Relaxed crystal structures

YGe4 (Cmmm), relaxed in r2SCAN:
{"group": "Cmmm", "cell": {"a": 3.87, "b": 26.711, "c": 3.945}, "sites": [["Y", "4i", 0, 0.1831, 0], ["Ge", "4j", 0, 0.2797, 0.5], ["Ge", "4i", 0, 0.4045, 0], ["Ge", "4j", 0, 0.0969, 0.5], ["Ge", "2b", 0.5, 0, 0], ["Ge", "2d", 0, 0, 0.5]]}

YGe5 (Cmmm), relaxed in r2SCAN:
{"group": "Cmmm", "cell": {"a": 3.842, "b": 32.266, "c": 3.946}, "sites": [["Y", "4i", 0, 0.1944, 0], ["Ge", "4j", 0, 0.2746, 0.5], ["Ge", "4i", 0, 0.3784, 0], ["Ge", "4j", 0, 0.1228, 0.5], ["Ge", "4i", 0, 0.457, 0], ["Ge", "4j", 0, 0.0437, 0.5]]}

Y3Ge7 (Cmmm), relaxed in r2SCAN:
{"group": "Cmmm", "cell": {"a": 3.963, "b": 25.552, "c": 4.08}, "sites": [["Y", "2a", 0, 0, 0], ["Y", "4j", 0, 0.3166, 0.5], ["Ge", "2c", 0.5, 0, 0.5], ["Ge", "4i", 0, 0.407, 0], ["Ge", "4j", 0, 0.0915, 0.5], ["Ge", "4i", 0, 0.2187, 0]]}

Y3Ge7 (C2/m), relaxed in r2SCAN:
{"group": "C2/m", "cell": {"a": 7.888, "b": 8.189, "c": 13.152, "beta": 98.62}, "sites": [["Y", "4g", 0, 0.2495, 0], ["Y", "4i", 0.1604, 0, 0.6428], ["Y", "4i", 0.3435, 0, 0.3747], ["Ge", "4i", 0.0654, 0, 0.1869], ["Ge", "4i", 0.234, 0, 0.9326], ["Ge", "4i", 0.4722, 0, 0.813], ["Ge", "8j", 0.1097, 0.2488, 0.4391], ["Ge", "8j", 0.2026, 0.2717, 0.8114]]}

Y5Ge13 (Cmme), relaxed in r2SCAN:
{"group": "Cmme", "cell": {"a": 7.851, "b": 8.111, "c": 23.587}, "sites": [["Y", "4a", 0.25, 0, 0], ["Y", "4g", 0, 0.25, 0.1985], ["Y", "4g", 0, 0.25, 0.7925], ["Y", "8n", 0.2502, 0.25, 0.3523], ["Ge", "4g", 0, 0.25, 0.0367], ["Ge", "8n", 0.2672, 0.25, 0.1039], ["Ge", "8m", 0, 0.5196, 0.1047], ["Ge", "8l", 0.25, 0, 0.2441], ["Ge", "8m", 0, 0.0009, 0.3112], ["Ge", "4g", 0, 0.25, 0.448], ["Ge", "4g", 0, 0.25, 0.552], ["Ge", "8l", 0.25, 0, 0.4475]]}
